Relaxed point defects in CdAsP (I212121)

Each is one defect in a periodic cell, named by the atoms that it adds and removes. Nearby atoms may have rearranged, and its site needn't be the most stable one. Unless it was free, the lattice is the bulk crystal's, which may come from another functional.

P in place of one Cd atom (As16Cd15P17, charge +3), loosely relaxed in r2SCAN:
48
Lattice="0 -7.6237 -8.1724 0 7.6237 -8.1724 9.1906 -7.6237 0" pbc="T T T"
P 2.171 -1.695 -14.794
Cd 4.055 -4.081 -14.385
P 0.665 0.028 -14.281
P 6.956 -5.78 -13.769
As 8.147 -7.279 -12.398
As 5.894 -4.292 -12.313
As 3.398 0.292 -12.316
As 1.168 -4.228 -12.199
P 0.061 1.8 -10.973
P 4.689 -5.729 -10.929
Cd 6.138 -0.159 -10.581
Cd 7.434 -11.466 -10.182
Cd 3.017 -3.828 -10.237
Cd 7.633 -3.784 -10.244
Cd 1.677 -0.123 -10.247
Cd 6.165 -7.516 -9.903
P 9.165 -9.598 -9.594
P 4.433 -9.482 -9.485
P 4.676 -1.959 -9.535
P 0.08 5.819 -9.47
As 5.659 -10.956 -8.17
As 8.076 -8.112 -8.177
As 1.179 -3.441 -8.241
As 3.471 -0.459 -8.219
As 3.398 -7.92 -8.096
As 5.911 -3.355 -8.144
As 8.161 -0.341 -8.048
As 1.117 4.368 -7.991
P 2.274 -1.936 -6.858
P 6.878 -9.553 -6.782
P 6.953 -1.846 -6.696
Cd 8.569 -11.472 -6.283
Cd 5.17 0.023 -6.175
Cd 5.279 -7.604 -6.14
Cd 0.647 -0.006 -6.145
Cd 8.548 -3.763 -5.981
Cd 4.1 -3.512 -6.045
P 2.172 -5.93 -5.626
P 6.872 -5.688 -5.458
P 2.274 1.898 -5.43
As 1.119 -4.352 -4.247
As 8.074 -7.141 -4.094
As 3.476 0.424 -4.081
As 5.66 -4.293 -4.046
P 4.422 -5.776 -2.744
P 9.173 -5.692 -2.644
Cd 2.827 -3.797 -2.041
Cd 1.716 0.111 -2.025

P in place of one Cd atom (As16Cd15P17, charge -1), loosely relaxed in r2SCAN:
48
Lattice="0 -7.6237 -8.1724 0 7.6237 -8.1724 9.1906 -7.6237 0" pbc="T T T"
P 2.478 -1.754 -15.005
Cd 3.997 -3.76 -14.271
P 1.217 -0.427 -13.774
P 6.823 -5.772 -13.626
As 7.948 -7.269 -12.266
As 1.139 -4.202 -12.281
As 5.736 -4.24 -12.244
As 3.638 0.369 -12.081
P 9.135 -5.821 -10.876
P 4.553 -5.695 -10.859
Cd 6.229 -7.665 -10.313
Cd 1.645 -0.115 -10.324
Cd 7.494 -11.422 -10.227
Cd 2.91 -3.78 -10.239
Cd 7.569 -3.791 -10.232
Cd 6.303 0.096 -10.076
P 9.168 -9.561 -9.553
P 4.583 -9.517 -9.588
P 4.569 -1.897 -9.586
P 9.165 -1.83 -9.55
As 3.576 -7.924 -8.252
As 5.732 -11.008 -8.194
As 8.032 -8.079 -8.178
As 1.12 -3.428 -8.187
As 5.738 -3.36 -8.209
As 3.371 -0.486 -8.165
As 8.02 -0.341 -8.15
As 1.164 4.396 -8.133
P 6.909 -9.577 -6.791
P 2.247 -1.979 -6.764
P 6.851 -1.845 -6.83
Cd 8.533 -11.604 -6.218
Cd 5.13 0.003 -6.15
Cd 5.303 -7.64 -6.09
Cd 3.968 -3.84 -6.146
Cd 8.557 -3.641 -6.082
Cd 0.592 0.018 -6.143
P 6.913 -5.669 -5.506
P 2.272 1.948 -5.515
P 2.377 -6.084 -5.427
As 1.131 -4.503 -4.197
As 8.024 -7.145 -4.098
As 5.751 -4.192 -4.116
As 3.397 0.485 -4.103
P 9.176 -5.676 -2.718
P 4.686 -5.606 -2.614
Cd 2.841 -3.812 -2.079
Cd 1.655 0.05 -2.044

P in place of one Cd atom (As16Cd15P17, charge -3), loosely relaxed in r2SCAN:
48
Lattice="0 -7.6237 -8.1724 0 7.6237 -8.1724 9.1906 -7.6237 0" pbc="T T T"
P 2.377 -1.972 -14.928
Cd 4.014 -3.82 -14.245
P 6.806 -5.725 -13.651
P 0.861 -0.974 -13.739
As 7.88 -7.225 -12.274
As 3.627 0.616 -12.319
As 1.143 -4.342 -12.151
As 5.725 -4.246 -12.204
Cd 1.489 -0.654 -11.221
P 9.186 -5.861 -10.897
P 4.565 -5.71 -10.8
Cd 6.226 -7.673 -10.257
Cd 7.543 -11.431 -10.193
Cd 7.585 -3.908 -10.174
Cd 2.889 -3.796 -10.196
Cd 6.276 0.073 -10.156
P 4.493 -1.837 -9.653
P 9.187 -1.935 -9.56
P 4.569 -9.518 -9.498
P 0 -1.946 -9.52
As 5.681 -3.293 -8.26
As 3.283 -0.364 -8.306
As 8.071 -8.041 -8.196
As 8.034 -0.388 -8.231
As 5.772 -10.987 -8.133
As 3.463 -8.03 -8.099
As 1.156 -3.368 -8.109
As 1.151 4.22 -8.147
P 6.752 -1.791 -6.901
P 6.93 -9.505 -6.768
P 2.32 -1.842 -6.78
Cd 5.071 0.115 -6.33
Cd 4 -3.786 -6.154
Cd 8.562 -11.48 -6.083
Cd 5.36 -7.47 -6.142
Cd 0.617 0.039 -6.131
Cd 8.65 -3.176 -5.793
P 2.38 -5.673 -5.585
P 7.05 -5.544 -5.542
P 2.302 1.895 -5.426
As 8.012 -7.123 -4.128
As 1.156 -4.349 -4.104
As 5.855 -4.125 -4.102
As 3.468 0.431 -4.056
P 4.696 -5.582 -2.701
P 0.007 1.821 -2.611
Cd 2.863 -3.848 -2.012
Cd 1.698 -0.055 -1.997

P in place of one Cd atom (As16Cd15P17, charge +2, atomic moments summing to 0.5 μB), loosely relaxed in r2SCAN:
48
Lattice="0 -7.6237 -8.1724 0 7.6237 -8.1724 9.1906 -7.6237 0" pbc="T T T"
P 2.32 -1.763 -14.978
Cd 3.998 -3.858 -14.288
P 0.767 -0.231 -14.18
P 6.882 -5.719 -13.664
As 3.424 0.246 -12.318
As 7.962 -7.186 -12.22
As 1.16 -4.21 -12.208
As 5.791 -4.223 -12.246
P 4.623 -5.708 -10.871
P 0.026 1.856 -10.894
Cd 6.167 -0.167 -10.557
Cd 1.662 -0.098 -10.258
Cd 7.45 -11.469 -10.183
Cd 2.981 -3.818 -10.187
Cd 7.606 -3.751 -10.219
Cd 6.21 -7.623 -10.147
P 9.167 -9.581 -9.594
P 4.53 -9.534 -9.57
P 4.676 -1.944 -9.507
P 0.05 5.842 -9.465
As 5.682 -11 -8.169
As 8.049 -8.1 -8.194
As 3.492 -7.952 -8.229
As 1.16 -3.407 -8.213
As 3.46 -0.451 -8.199
As 5.909 -3.327 -8.106
As 1.133 4.33 -8.092
As 8.266 -0.312 -7.94
P 6.885 -9.559 -6.8
P 2.272 -1.923 -6.82
P 6.963 -1.817 -6.668
Cd 8.549 -11.491 -6.239
Cd 5.282 -7.599 -6.192
Cd 0.63 0.039 -6.189
Cd 5.175 0.077 -6.173
Cd 8.571 -3.726 -5.986
Cd 4.079 -3.537 -6.033
P 2.156 -6.051 -5.645
P 6.884 -5.693 -5.475
P 2.27 1.941 -5.461
As 1.124 -4.44 -4.264
As 8.073 -7.153 -4.105
As 5.668 -4.311 -4.058
As 3.453 0.472 -4.099
P 4.444 -5.804 -2.759
P 9.171 -5.693 -2.669
Cd 2.84 -3.838 -2.065
Cd 1.704 0.081 -2.067

P in place of one Cd atom (As16Cd15P17, charge -2, atomic moments summing to 0.5 μB), loosely relaxed in r2SCAN:
48
Lattice="0 -7.6237 -8.1724 0 7.6237 -8.1724 9.1906 -7.6237 0" pbc="T T T"
P 2.372 -1.955 -14.958
Cd 4.017 -3.827 -14.262
P 6.819 -5.714 -13.672
P 0.917 -1.146 -13.578
As 7.918 -7.208 -12.308
As 3.625 0.598 -12.307
As 1.156 -4.318 -12.162
As 5.733 -4.242 -12.224
Cd 1.558 -0.462 -10.993
P 9.169 -5.824 -10.908
P 4.577 -5.709 -10.823
Cd 6.24 -7.662 -10.275
Cd 7.524 -11.418 -10.215
Cd 7.56 -3.878 -10.181
Cd 2.911 -3.8 -10.193
Cd 6.297 0.083 -10.128
P 9.18 -9.565 -9.55
P 9.179 -1.919 -9.566
P 4.524 -1.85 -9.636
P 4.553 -9.498 -9.509
As 3.307 -0.377 -8.294
As 5.754 -10.966 -8.15
As 8.065 -8.04 -8.208
As 5.692 -3.303 -8.234
As 8.061 -0.4 -8.185
As 1.147 4.232 -8.171
As 3.45 -7.995 -8.115
As 1.148 -3.37 -8.139
P 6.771 -1.807 -6.868
P 6.929 -9.5 -6.779
P 2.301 -1.854 -6.796
Cd 5.086 0.101 -6.307
Cd 3.967 -3.794 -6.155
Cd 8.568 -11.476 -6.108
Cd 5.346 -7.5 -6.143
Cd 0.612 0.044 -6.145
Cd 8.611 -3.346 -5.887
P 2.354 -5.714 -5.566
P 7.012 -5.571 -5.519
P 2.294 1.912 -5.443
As 8.017 -7.136 -4.121
As 1.159 -4.337 -4.113
As 5.819 -4.128 -4.103
As 3.459 0.444 -4.073
P 4.687 -5.598 -2.694
P 9.185 -5.774 -2.639
Cd 2.87 -3.833 -2.04
Cd 1.681 -0.032 -2.02
